Relaxed crystal structures

Bi2AlSe4Br (C2/m), relaxed in r2SCAN+D4:
{"group": "C2/m", "cell": {"a": 12.74, "b": 3.916, "c": 9.624, "beta": 118.48}, "sites": [["Bi", "4i", 0.2055, 0, 0.7507], ["Al", "2a", 0, 0, 0], ["Se", "4i", 0.1569, 0, 0.2891], ["Se", "4i", 0.3904, 0, 0.0599], ["Br", "2d", 0, 0.5, 0.5]]}

BiBr3 (C2/m), relaxed in r2SCAN+D4:
{"group": "C2/m", "cell": {"a": 7.188, "b": 12.441, "c": 6.899, "beta": 110.06}, "sites": [["Bi", "4g", 0, 0.1664, 0], ["Br", "4i", 0.2372, 0, 0.2595], ["Br", "8j", 0.2545, 0.3284, 0.2531]]}

BiBr3 (R-3), relaxed in r2SCAN+D4:
{"group": "R-3", "cell": {"a": 7.182, "c": 19.362}, "sites": [["Bi", "6c", 0, 0, 0.3334], ["Br", "18f", 0.3456, 0.0027, 0.0855]]}

BiSBr (P3m1), relaxed in r2SCAN+D4:
{"group": "P3m1", "cell": {"a": 4.061, "c": 6.351}, "sites": [["Bi", "1a", 0, 0, 0], ["S", "1b", "1/3", "2/3", 0.2189], ["Br", "1c", "2/3", "1/3", 0.6925]]}

BiGeSBr3 (P3m1), relaxed in r2SCAN+D4:
{"group": "P3m1", "cell": {"a": 4.039, "c": 12.737}, "sites": [["Bi", "1a", 0, 0, 0], ["S", "1b", "1/3", "2/3", 0.1103], ["Br", "1c", "2/3", "1/3", 0.3491], ["Ge", "1a", 0, 0, 0.4743], ["Br", "1b", "1/3", "2/3", 0.5991], ["Br", "1c", "2/3", "1/3", 0.846]]}

Bi2S2BrCl (P3m1), relaxed in r2SCAN+D4:
{"group": "P3m1", "cell": {"a": 4.043, "c": 12.43}, "sites": [["Bi", "1a", 0, 0, 0], ["S", "1b", "1/3", "2/3", 0.1125], ["Cl", "1c", "2/3", "1/3", 0.3452], ["Bi", "1a", 0, 0, 0.4865], ["S", "1b", "1/3", "2/3", 0.5993], ["Br", "1c", "2/3", "1/3", 0.8419]]}

Bi4S3Br6 (P31m), relaxed in r2SCAN+D4:
{"group": "P31m", "cell": {"a": 7.049, "c": 10.059}, "sites": [["Bi", "1a", 0, 0, 0], ["Bi", "3c", 0.3335, 0, 0.3818], ["S", "3c", 0.6682, 0, 0.2415], ["Br", "1a", 0, 0, 0.5694], ["Br", "2b", "1/3", "2/3", 0.5717], ["Br", "3c", 0.3308, 0, 0.8811]]}

BiSbSe2Br2 (P3m1), relaxed in r2SCAN+rVV10:
{"group": "P3m1", "cell": {"a": 4.071, "c": 12.838}, "sites": [["Bi", "1a", 0, 0, 0], ["Se", "1b", "1/3", "2/3", 0.1223], ["Br", "1c", "2/3", "1/3", 0.3518], ["Sb", "1a", 0, 0, 0.4991], ["Se", "1b", "1/3", "2/3", 0.6159], ["Br", "1c", "2/3", "1/3", 0.847]]}

Li2BiSeBr3 (P3m1), relaxed in r2SCAN+D4:
{"group": "P3m1", "cell": {"a": 4.209, "c": 12.757}, "sites": [["Bi", "1a", 0, 0, 0], ["Se", "1b", "1/3", "2/3", 0.1176], ["Br", "1c", "2/3", "1/3", 0.3619], ["Li", "1b", "1/3", "2/3", 0.3993], ["Li", "1c", "2/3", "1/3", 0.5691], ["Br", "1b", "1/3", "2/3", 0.6036], ["Br", "1c", "2/3", "1/3", 0.8527]]}

BiZnSeBr3 (P3m1), relaxed in r2SCAN+rVV10:
{"group": "P3m1", "cell": {"a": 3.932, "c": 12.702}, "sites": [["Bi", "1a", 0, 0, 0], ["Se", "1b", "1/3", "2/3", 0.1295], ["Br", "1c", "2/3", "1/3", 0.3743], ["Zn", "1a", 0, 0, 0.4859], ["Br", "1b", "1/3", "2/3", 0.5951], ["Br", "1c", "2/3", "1/3", 0.8412]]}

Li3BiSeBr4 (R3m), relaxed in r2SCAN+D4:
{"group": "R3m", "cell": {"a": 4.249, "c": 46.54}, "sites": [["Bi", "3a", 0, 0, 0], ["Se", "3a", 0, 0, 0.3649], ["Br", "3a", 0, 0, 0.7635], ["Li", "3a", 0, 0, 0.4376], ["Br", "3a", 0, 0, 0.4959], ["Li", "3a", 0, 0, 0.8359], ["Li", "3a", 0, 0, 0.5556], ["Br", "3a", 0, 0, 0.8931], ["Br", "3a", 0, 0, 0.6263]]}

AgBiSBr2 (Cmcm), relaxed in optB86b-vdW:
{"group": "Cmcm", "cell": {"a": 4.069, "b": 13.965, "c": 9.12}, "sites": [["Ag", "4a", 0, 0, 0], ["Bi", "4c", 0, 0.2958, 0.25], ["S", "4c", 0, 0.9232, 0.25], ["Br", "8f", 0, 0.6514, 0.0658]]}

BiIrBr6 (R3), relaxed in optB86b-vdW:
{"group": "R3", "cell": {"a": 6.883, "c": 17.923}, "sites": [["Bi", "3a", 0, 0, 0.3333], ["Ir", "3a", 0, 0, 0.6557], ["Br", "9b", 0.3569, 0.059, 0.0715], ["Br", "9b", 0.6414, 0.0264, 0.906]]}

Li2BiSBr3 (P3m1), relaxed in r2SCAN+D4:
{"group": "P3m1", "cell": {"a": 4.168, "c": 12.561}, "sites": [["Bi", "1a", 0, 0, 0], ["S", "1b", "1/3", "2/3", 0.1056], ["Br", "1c", "2/3", "1/3", 0.3462], ["Li", "1b", "1/3", "2/3", 0.3839], ["Li", "1c", "2/3", "1/3", 0.5548], ["Br", "1b", "1/3", "2/3", 0.5936], ["Br", "1c", "2/3", "1/3", 0.849]]}

Li2BiSeBr3 (R3m), relaxed in r2SCAN+D4:
{"group": "R3m", "cell": {"a": 4.193, "c": 38.755}, "sites": [["Bi", "3a", 0, 0, 0], ["Se", "3a", 0, 0, 0.3724], ["Br", "3a", 0, 0, 0.788], ["Li", "3a", 0, 0, 0.1346], ["Li", "3a", 0, 0, 0.856], ["Br", "3a", 0, 0, 0.2016], ["Br", "3a", 0, 0, 0.6179]]}

Li2BiSeBr3 (R3m), relaxed in optB86b-vdW:
{"group": "R3m", "cell": {"a": 4.199, "c": 38.216}, "sites": [["Bi", "3a", 0, 0, 0], ["Se", "3a", 0, 0, 0.3736], ["Br", "3a", 0, 0, 0.787], ["Li", "3a", 0, 0, 0.1342], ["Li", "3a", 0, 0, 0.8563], ["Br", "3a", 0, 0, 0.2023], ["Br", "3a", 0, 0, 0.6169]]}
